Relaxed structures: Pnma CoB(210) on Cmc21 Bi2GeO5(100)

2 cells of CoB(210) on 2 of Bi2GeO5(100), with [001] along [01-1]; the film is strained by −0.7% and −4.0% in the plane and +1.8% along its normal. The learned potential PET-MAD placed the film on the substrate, for up to three pairs of terminations. DFT then relaxed up to 6 Å on each side of the interface, with the rest of the substrate held and the rest of the film rigid, and the same atoms of each slab alone.

The interface (48 B, 24 Bi, 48 Co, 12 Ge and 60 O atoms), relaxed in r2SCAN+rVV10:
192
Lattice="5.356 5.4836 0 -5.356 5.4836 0 0 0 50.4" pbc="T T F"
O -3.546 4.865 7.65
O 1.809 4.865 7.65
O -0.868 6.119 7.652
O 4.488 6.119 7.652
Bi -0.03 4.469 8.539
Bi -2.708 6.511 8.544
Bi 2.648 6.511 8.544
Bi -0.03 9.953 8.539
O -1.944 5.014 10.029
O 3.412 5.013 10.029
O -4.623 5.96 10.031
O 0.733 5.96 10.031
O -1.409 2.351 10.863
O 1.27 3.139 10.861
O -1.409 7.835 10.863
O 1.269 8.623 10.861
Ge 0.226 1.696 11.15
Ge -2.452 3.795 11.148
Ge 2.904 3.795 11.148
Ge 0.226 7.179 11.15
O 0.362 1.156 12.797
O -2.316 4.335 12.795
O 3.04 4.335 12.795
O 0.362 6.64 12.797
Bi 0.017 4.258 13.795
Bi -2.661 6.71 13.795
Bi 2.695 6.71 13.795
Bi 0.017 9.741 13.795
O 1.461 2.69 15.094
O -1.217 2.794 15.094
O -3.895 5.431 15.065
O 1.461 5.431 15.065
O -1.217 5.536 15.065
O 4.139 5.536 15.065
O 1.461 8.173 15.094
O -1.217 8.278 15.094
Bi 0.017 1.516 16.364
Bi -2.661 3.968 16.364
Bi 2.695 3.968 16.364
Bi 0.017 6.999 16.364
O 0.452 3.678 17.477
O -2.226 7.29 17.477
O 3.13 7.29 17.477
O 0.452 9.161 17.477
Ge 0.166 4.457 18.997
O -1.546 4.992 18.997
O 3.81 4.992 18.997
O -4.224 5.975 18.997
O 1.132 5.975 18.997
Ge -2.512 6.511 18.997
Ge 2.844 6.511 18.997
Ge 0.166 9.94 18.997
O 0.452 3.678 20.517
O -2.226 7.29 20.517
O 3.13 7.29 20.517
O 0.452 9.161 20.517
Bi 0.017 1.516 21.631
Bi -2.661 3.968 21.631
Bi 2.695 3.968 21.631
Bi 0.017 6.999 21.631
O 1.461 2.69 22.901
O -1.217 2.794 22.901
O -3.895 5.431 22.93
O 1.461 5.431 22.93
O -1.217 5.536 22.93
O 4.139 5.536 22.93
O 1.461 8.173 22.901
O -1.217 8.278 22.901
Bi 0.017 4.258 24.2
Bi -2.661 6.71 24.2
Bi 2.695 6.71 24.2
Bi 0.017 9.741 24.2
O 0.422 1.019 25.199
O 0.58 6.345 25.328
O -2.217 4.512 25.448
O 3.371 4.783 25.605
O 1.177 3.342 26.532
O -1.526 7.66 26.499
Ge 0.277 1.801 26.739
Ge 2.899 3.68 26.829
Ge 0.171 7.131 26.805
Ge -2.459 3.679 26.939
O -1.421 2.228 27.019
O 1.204 8.56 27.005
O -4.348 6.459 28.071
O -0.12 6.254 28.265
O -2.226 4.488 28.486
O 3.042 3.662 28.568
Bi -2.444 6.634 29.066
O 2.322 6.077 29.46
Bi 0.662 4.745 29.749
Bi 4.233 5.168 29.936
Bi 2.155 8.21 30.064
O -0.998 2.014 30.373
O -0.167 7.637 30.692
O -3.709 5.948 30.846
B -0.975 2.163 31.758
B -0.541 8.259 31.866
B -3.187 5.317 31.963
Co 0.095 6.159 32.013
B 1.574 4.812 32.224
Co 3.484 4.223 32.306
Co -2.549 3.472 32.446
Co 0.804 1.406 32.483
B -1.53 5.2 32.672
B 1.846 3.148 32.768
Co -0.101 3.76 32.772
B 4.47 5.899 32.783
Co 2.536 6.476 32.784
Co -2.073 7.213 32.815
Co 0.533 9.846 32.834
B 1.141 7.917 32.9
B 3.113 3.222 34.144
B 1.063 6.613 34.122
B 0.411 0.47 34.175
Co -0.969 1.939 34.237
B -1.586 3.921 34.16
Co -3.014 5.34 34.226
Co 1.698 4.659 34.299
Co -0.315 8.062 34.329
Co 1.461 2.193 34.736
Co 4.132 4.922 34.712
Co -0.584 5.595 34.685
Co 2.116 8.318 34.761
B 0.029 3.636 34.87
B 2.708 6.368 34.859
B -1.992 7.041 34.859
B 0.691 9.784 34.881
B -0.018 2.292 36.117
B -3.346 4.363 36.119
B 2.67 5.04 36.135
B -0.681 7.091 36.125
Co -1.434 3.755 36.3
Co -4.778 5.812 36.289
Co 1.233 6.486 36.281
Co -2.094 8.555 36.28
Co 1.002 3.996 36.71
Co -2.329 6.052 36.707
Co 3.68 6.738 36.71
Co 0.349 8.793 36.707
B 1.6 2.028 36.869
B 4.278 4.769 36.869
B -0.42 5.459 36.87
B 2.258 8.201 36.87
B -1.782 2.748 38.119
B 0.896 5.49 38.119
B -3.8 6.178 38.119
B -1.122 8.92 38.119
Co 0.129 2.154 38.281
Co -3.204 4.209 38.279
Co 2.807 4.895 38.281
Co -0.525 6.951 38.279
Co -0.774 4.457 38.697
Co 1.904 7.199 38.697
Co -2.784 7.891 38.706
Co -0.106 10.633 38.706
B 1.15 3.858 38.843
B -2.192 5.915 38.845
B 3.828 6.6 38.843
B 0.486 8.657 38.845
B -0.239 1.183 40.123
B 2.439 3.925 40.123
B -2.253 4.608 40.122
B 0.425 7.35 40.122
Co -1.652 2.637 40.223
Co 1.026 5.379 40.223
Co -3.673 6.051 40.232
Co -0.995 8.793 40.232
Co 0.771 2.892 40.659
Co 3.449 5.633 40.659
Co -1.246 6.32 40.674
Co 1.432 9.062 40.674
B -0.643 4.326 40.831
B 2.035 7.067 40.831
B -2.642 7.769 40.834
B 0.036 10.511 40.834
Co -0.128 1.094 42.195
Co 2.55 3.836 42.195
Co -2.159 4.504 42.204
Co 0.519 7.246 42.204
B -0.731 3.04 42.251
B -4.058 5.12 42.272
B 1.947 5.782 42.251
B -1.38 7.862 42.272
Co 0.261 4.741 42.534
Co -3.042 6.846 42.531
Co 2.939 7.483 42.534
Co -0.364 9.587 42.531
B 0.937 2.793 42.772
B 3.615 5.535 42.772
B -1.13 6.159 42.776
B 1.548 8.901 42.776

The strained slab of Pnma CoB(210) alone (48 B and 48 Co atoms), relaxed in r2SCAN+rVV10:
96
Lattice="5.356 5.4836 0 -5.356 5.4836 0 0 0 24" pbc="T T F"
B -1.111 2.072 6.722
B 1.567 4.814 6.722
B -3.167 5.446 6.725
B -0.489 8.187 6.725
Co 0.789 1.395 6.929
Co -2.502 3.507 6.924
Co 3.467 4.136 6.929
Co 0.176 6.249 6.924
B 1.814 3.114 7.208
B -1.506 5.2 7.227
B 4.492 5.856 7.208
B 1.172 7.942 7.227
Co -0.084 3.734 7.259
Co 2.594 6.476 7.259
Co -2.116 7.146 7.263
Co 0.562 9.888 7.263
B 0.42 0.462 8.642
B 3.098 3.203 8.642
B -1.591 3.897 8.645
B 1.087 6.638 8.645
Co -0.974 1.918 8.793
Co 1.703 4.66 8.793
Co -3.01 5.328 8.81
Co -0.332 8.07 8.81
Co 1.453 2.182 9.22
Co 4.131 4.924 9.22
Co -0.581 5.579 9.233
Co 2.097 8.321 9.233
B 0.033 3.626 9.368
B 2.711 6.368 9.368
B -1.995 7.036 9.37
B 0.683 9.778 9.37
B -0.012 2.295 10.64
B -3.359 4.348 10.64
B 2.666 5.036 10.64
B -0.681 7.09 10.64
Co -1.442 3.75 10.793
Co -4.78 5.812 10.783
Co 1.236 6.492 10.793
Co -2.102 8.554 10.783
Co 1.002 3.992 11.216
Co -2.33 6.048 11.212
Co 3.68 6.734 11.216
Co 0.348 8.79 11.212
B 1.599 2.024 11.375
B 4.277 4.766 11.375
B -0.421 5.455 11.376
B 2.257 8.197 11.376
B -1.783 2.744 12.624
B 0.895 5.486 12.624
B -3.801 6.175 12.625
B -1.123 8.917 12.625
Co 0.128 2.15 12.787
Co -3.204 4.205 12.785
Co 2.806 4.892 12.787
Co -0.526 6.947 12.785
Co -0.775 4.454 13.203
Co 1.903 7.195 13.203
Co -2.785 7.887 13.211
Co -0.107 10.629 13.211
B 1.149 3.855 13.349
B 3.827 6.596 13.349
B -2.193 5.912 13.351
B 0.485 8.653 13.351
B -0.24 1.179 14.629
B 2.438 3.921 14.629
B -2.254 4.604 14.627
B 0.424 7.346 14.627
Co -1.653 2.634 14.729
Co 1.025 5.375 14.729
Co -3.674 6.047 14.738
Co -0.996 8.789 14.738
Co 0.77 2.888 15.165
Co 3.448 5.63 15.165
Co -1.247 6.316 15.18
Co 1.431 9.058 15.18
B -0.644 4.322 15.337
B 2.034 7.064 15.337
B -2.643 7.765 15.339
B 0.035 10.507 15.339
Co -0.128 1.09 16.701
Co 2.55 3.832 16.701
Co -2.16 4.5 16.71
Co 0.518 7.242 16.71
B -0.732 3.036 16.757
B -4.059 5.116 16.777
B 1.946 5.778 16.757
B -1.381 7.858 16.777
Co 0.26 4.737 17.04
Co -3.043 6.842 17.036
Co 2.938 7.479 17.04
Co -0.365 9.584 17.036
B 0.936 2.789 17.278
B 3.614 5.531 17.278
B -1.131 6.156 17.282
B 1.547 8.897 17.282
